Relaxed structures from a DFT study of SiF2 adsorbed on bare W(110)

They can include metastable forms and reference structures, such as a clean host or a free molecule. Learned potentials proposed many of the starting structures, and made any amorphous part.

A slab (F2SiW64), relaxed in r2SCAN+rVV10 with the first 32 atoms held:
67
Lattice="10.9511 0 0 -3.6504 10.3248 0 0 0 24" pbc="T T F"
W 0.913 1.291 5
W 3.65 1.291 5
W 6.388 1.291 5
W 9.126 1.291 5
W 0 3.872 5
W 2.738 3.872 5
W 5.476 3.872 5
W 8.213 3.872 5
W -0.913 6.453 5
W 1.825 6.453 5
W 4.563 6.453 5
W 7.301 6.453 5
W -1.825 9.034 5
W 0.913 9.034 5
W 3.65 9.034 5
W 6.388 9.034 5
W 0 0 7.235
W 2.738 0 7.235
W 5.476 0 7.235
W 8.213 0 7.235
W -0.913 2.581 7.235
W 1.825 2.581 7.235
W 4.563 2.581 7.235
W 7.301 2.581 7.235
W -1.825 5.162 7.235
W 0.913 5.162 7.235
W 3.65 5.162 7.235
W 6.388 5.162 7.235
W -2.738 7.744 7.235
W 0 7.744 7.235
W 2.738 7.744 7.235
W 5.476 7.744 7.235
W 0.912 1.292 9.472
W 3.651 1.297 9.478
W 6.384 1.284 9.48
W 9.13 1.286 9.477
W -0.005 3.876 9.486
W 2.732 3.877 9.478
W 5.47 3.872 9.479
W 8.202 3.853 9.451
W 7.295 6.44 9.477
W -0.912 6.465 9.48
W 1.82 6.455 9.481
W 4.562 6.452 9.474
W -1.819 9.036 9.477
W 0.916 9.038 9.476
W 3.655 9.033 9.478
W 6.396 9.028 9.481
W 2.729 0.011 11.629
W 5.488 0.008 11.631
W 8.219 0.006 11.642
W -0.903 2.568 11.649
W 1.822 2.58 11.638
W 4.564 2.588 11.637
W 7.31 2.595 11.624
W 3.637 5.168 11.641
W 6.383 5.181 11.641
W 2.759 7.747 11.626
W 5.483 7.749 11.643
W -3.647 10.318 11.647
W 0.902 5.14 11.658
W 9.136 5.124 11.679
W -2.735 7.75 11.691
W 0.014 7.774 11.677
Si -1.455 6.541 13.642
F -0.01 7.322 13.998
F -2.033 6.483 15.121

A slab (F2SiW64), relaxed in r2SCAN+rVV10 with the first 32 atoms held:
67
Lattice="10.9511 0 0 -3.6504 10.3248 0 0 0 24" pbc="T T F"
W 0.913 1.291 5
W 3.65 1.291 5
W 6.388 1.291 5
W 9.126 1.291 5
W 0 3.872 5
W 2.738 3.872 5
W 5.476 3.872 5
W 8.213 3.872 5
W -0.913 6.453 5
W 1.825 6.453 5
W 4.563 6.453 5
W 7.301 6.453 5
W -1.825 9.034 5
W 0.913 9.034 5
W 3.65 9.034 5
W 6.388 9.034 5
W 0 0 7.235
W 2.738 0 7.235
W 5.476 0 7.235
W 8.213 0 7.235
W -0.913 2.581 7.235
W 1.825 2.581 7.235
W 4.563 2.581 7.235
W 7.301 2.581 7.235
W -1.825 5.162 7.235
W 0.913 5.162 7.235
W 3.65 5.162 7.235
W 6.388 5.162 7.235
W -2.738 7.744 7.235
W 0 7.744 7.235
W 2.738 7.744 7.235
W 5.476 7.744 7.235
W 3.64 1.271 9.447
W 7.315 6.469 9.447
W 0.907 1.293 9.478
W 6.386 1.292 9.483
W 9.117 1.297 9.483
W 0 3.872 9.477
W 2.74 3.869 9.49
W 5.47 3.876 9.479
W 8.211 3.873 9.483
W 1.835 6.446 9.484
W -0.905 6.452 9.473
W 4.566 6.452 9.49
W -1.825 9.034 9.475
W 0.916 9.028 9.474
W 3.65 9.034 9.477
W 6.384 9.039 9.479
W 0.001 -0.001 11.643
W 2.746 0.012 11.617
W 8.212 0.012 11.644
W 4.533 2.522 11.634
W 1.811 2.582 11.647
W 10.027 2.578 11.643
W -1.809 5.153 11.648
W 0.905 5.161 11.64
W 6.434 5.21 11.634
W 0.001 7.743 11.637
W 8.205 7.732 11.617
W 2.736 7.751 11.64
W 5.47 7.757 11.647
W 1.84 10.313 11.648
W 7.292 2.587 11.691
W 3.62 5.184 11.725
Si 5.305 3.993 13.515
F 3.986 4.928 14.038
F 5.871 3.595 14.95

A slab (F2SiW64), relaxed in r2SCAN+rVV10 with the first 32 atoms held:
67
Lattice="10.9511 0 0 -3.6504 10.3248 0 0 0 24" pbc="T T F"
W 0.913 1.291 5
W 3.65 1.291 5
W 6.388 1.291 5
W 9.126 1.291 5
W 0 3.872 5
W 2.738 3.872 5
W 5.476 3.872 5
W 8.213 3.872 5
W -0.913 6.453 5
W 1.825 6.453 5
W 4.563 6.453 5
W 7.301 6.453 5
W -1.825 9.034 5
W 0.913 9.034 5
W 3.65 9.034 5
W 6.388 9.034 5
W 0 0 7.235
W 2.738 0 7.235
W 5.476 0 7.235
W 8.213 0 7.235
W -0.913 2.581 7.235
W 1.825 2.581 7.235
W 4.563 2.581 7.235
W 7.301 2.581 7.235
W -1.825 5.162 7.235
W 0.913 5.162 7.235
W 3.65 5.162 7.235
W 6.388 5.162 7.235
W -2.738 7.744 7.235
W 0 7.744 7.235
W 2.738 7.744 7.235
W 5.476 7.744 7.235
W 0.916 1.287 9.477
W 3.649 1.292 9.472
W 6.388 1.298 9.478
W 9.121 1.284 9.48
W -0.012 3.853 9.451
W 2.732 3.876 9.486
W 5.47 3.877 9.478
W 8.207 3.873 9.48
W -0.918 6.44 9.477
W 1.826 6.465 9.48
W 4.557 6.455 9.481
W 7.3 6.452 9.474
W -1.818 9.028 9.481
W 0.918 9.036 9.477
W 3.654 9.038 9.476
W 6.393 9.034 9.478
W 0.005 0.006 11.642
W 5.466 0.012 11.629
W 8.226 0.008 11.631
W -0.904 2.595 11.624
W 1.835 2.568 11.649
W 4.559 2.58 11.638
W 7.302 2.588 11.637
W -1.831 5.181 11.641
W 6.375 5.168 11.641
W -2.73 7.75 11.643
W 5.497 7.747 11.626
W -0.91 10.318 11.647
W 0.921 5.124 11.678
W 3.64 5.141 11.658
W 0.003 7.751 11.691
W 2.752 7.774 11.677
Si 1.282 6.54 13.641
F 2.728 7.317 14.002
F 0.697 6.484 15.118

A slab (F2SiW64), relaxed in r2SCAN+rVV10 with the first 32 atoms held:
67
Lattice="10.9511 0 0 -3.6504 10.3248 0 0 0 24" pbc="T T F"
W 0.913 1.291 5
W 3.65 1.291 5
W 6.388 1.291 5
W 9.126 1.291 5
W 0 3.872 5
W 2.738 3.872 5
W 5.476 3.872 5
W 8.213 3.872 5
W -0.913 6.453 5
W 1.825 6.453 5
W 4.563 6.453 5
W 7.301 6.453 5
W -1.825 9.034 5
W 0.913 9.034 5
W 3.65 9.034 5
W 6.388 9.034 5
W 0 0 7.235
W 2.738 0 7.235
W 5.476 0 7.235
W 8.213 0 7.235
W -0.913 2.581 7.235
W 1.825 2.581 7.235
W 4.563 2.581 7.235
W 7.301 2.581 7.235
W -1.825 5.162 7.235
W 0.913 5.162 7.235
W 3.65 5.162 7.235
W 6.388 5.162 7.235
W -2.738 7.744 7.235
W 0 7.744 7.235
W 2.738 7.744 7.235
W 5.476 7.744 7.235
W 3.661 1.31 9.447
W 7.286 6.437 9.447
W 0.915 1.289 9.483
W 6.394 1.288 9.479
W 9.134 1.284 9.483
W 0.001 3.872 9.477
W 2.734 3.878 9.474
W 5.475 3.872 9.475
W 8.217 3.867 9.478
W -0.916 6.454 9.49
W 1.815 6.46 9.484
W 4.556 6.454 9.473
W -1.819 9.03 9.479
W 0.911 9.037 9.49
W 3.651 9.034 9.478
W 6.39 9.033 9.483
W 5.49 -0.001 11.647
W 8.225 0.003 11.643
W 2.767 0.059 11.633
W 1.811 2.593 11.648
W 4.555 2.57 11.617
W 7.3 2.582 11.643
W 10.04 2.569 11.643
W -1.82 5.149 11.647
W 0.914 5.155 11.64
W 3.65 5.163 11.637
W 6.397 5.174 11.617
W 2.745 7.745 11.64
W 8.168 7.696 11.633
W 5.46 7.753 11.648
W 0.03 7.722 11.725
W -3.641 10.319 11.691
Si -1.656 8.914 13.514
F -0.337 7.981 14.039
F -2.223 9.318 14.947

A slab (F2SiW64), relaxed in rev-vdW-DF2 with the first 32 atoms held:
67
Lattice="10.9873 0 0 -3.6624 10.3589 0 0 0 24.0792" pbc="T T F"
W 0.916 1.295 5.016
W 3.662 1.295 5.016
W 6.409 1.295 5.016
W 9.156 1.295 5.016
W 0 3.885 5.016
W 2.747 3.885 5.016
W 5.494 3.885 5.016
W 8.24 3.885 5.016
W -0.916 6.474 5.016
W 1.831 6.474 5.016
W 4.578 6.474 5.016
W 7.325 6.474 5.016
W -1.831 9.064 5.016
W 0.916 9.064 5.016
W 3.662 9.064 5.016
W 6.409 9.064 5.016
W 0 0 7.259
W 2.747 0 7.259
W 5.494 0 7.259
W 8.24 0 7.259
W -0.916 2.59 7.259
W 1.831 2.59 7.259
W 4.578 2.59 7.259
W 7.325 2.59 7.259
W -1.831 5.179 7.259
W 0.916 5.179 7.259
W 3.662 5.179 7.259
W 6.409 5.179 7.259
W -2.747 7.77 7.259
W 0 7.77 7.259
W 2.747 7.77 7.259
W 5.494 7.77 7.259
W 0.91 1.297 9.507
W 3.652 1.275 9.472
W 6.407 1.296 9.51
W 9.147 1.301 9.512
W 0 3.885 9.505
W 2.75 3.882 9.518
W 5.488 3.889 9.507
W 8.239 3.886 9.51
W -0.909 6.473 9.501
W 1.842 6.466 9.511
W 4.582 6.472 9.518
W 7.34 6.491 9.472
W -1.831 9.064 9.504
W 0.919 9.058 9.502
W 3.662 9.064 9.505
W 6.405 9.068 9.507
W 0.001 -0.001 11.676
W 2.755 0.011 11.651
W 8.24 0.012 11.678
W 4.548 2.532 11.67
W 1.817 2.589 11.679
W 7.319 2.594 11.718
W 10.061 2.586 11.678
W -1.816 5.17 11.679
W 0.908 5.177 11.673
W 3.63 5.202 11.747
W 6.454 5.227 11.67
W 0.001 7.768 11.67
W 2.746 7.777 11.673
W 5.49 7.783 11.679
W 8.233 7.758 11.651
W 1.845 10.348 11.679
Si 5.329 4.002 13.567
F 3.995 4.944 14.099
F 5.907 3.594 15.013

A slab (F2SiW64), relaxed in vdW-DF2 with the first 32 atoms held:
67
Lattice="11.2424 0 0 -3.7475 10.5994 0 0 0 24.6384" pbc="T T F"
W 0.937 1.325 5.133
W 3.747 1.325 5.133
W 6.558 1.325 5.133
W 9.369 1.325 5.133
W 0 3.975 5.133
W 2.811 3.975 5.133
W 5.622 3.975 5.133
W 8.431 3.975 5.133
W -0.937 6.625 5.133
W 1.873 6.625 5.133
W 4.684 6.625 5.133
W 7.495 6.625 5.133
W -1.874 9.274 5.133
W 0.937 9.274 5.133
W 3.747 9.274 5.133
W 6.558 9.274 5.133
W 0 0 7.427
W 2.811 0 7.427
W 5.622 0 7.427
W 8.431 0 7.427
W -0.937 2.65 7.427
W 1.873 2.65 7.427
W 4.684 2.65 7.427
W 7.495 2.65 7.427
W -1.874 5.299 7.427
W 0.937 5.299 7.427
W 3.747 5.299 7.427
W 6.558 5.299 7.427
W -2.811 7.95 7.427
W 0 7.95 7.427
W 2.811 7.95 7.427
W 5.622 7.95 7.427
W 0.931 1.327 9.73
W 3.737 1.305 9.697
W 6.553 1.327 9.736
W 9.36 1.331 9.735
W 0 3.975 9.729
W 2.815 3.971 9.744
W 5.617 3.978 9.737
W 8.429 3.979 9.736
W -0.93 6.624 9.726
W 1.883 6.618 9.733
W 4.689 6.622 9.744
W 7.51 6.641 9.697
W -1.873 9.274 9.728
W 0.94 9.268 9.726
W 3.747 9.275 9.729
W 6.554 9.279 9.73
W 2.82 0.013 11.927
W 0.93 5.298 11.948
W 0 7.949 11.945
W 8.423 7.937 11.927
W 2.809 7.957 11.948
W 0.001 -0.001 11.951
W 8.431 0.011 11.952
W 1.86 2.648 11.952
W 4.657 2.593 11.966
W 7.499 2.647 11.985
W 10.295 2.647 11.952
W -1.862 5.292 11.953
W 3.707 5.328 12.005
W 6.602 5.345 11.966
W 5.619 7.963 11.952
W 1.885 10.59 11.953
Si 5.456 4.091 13.899
F 4.157 5.012 14.525
F 6.129 3.615 15.307
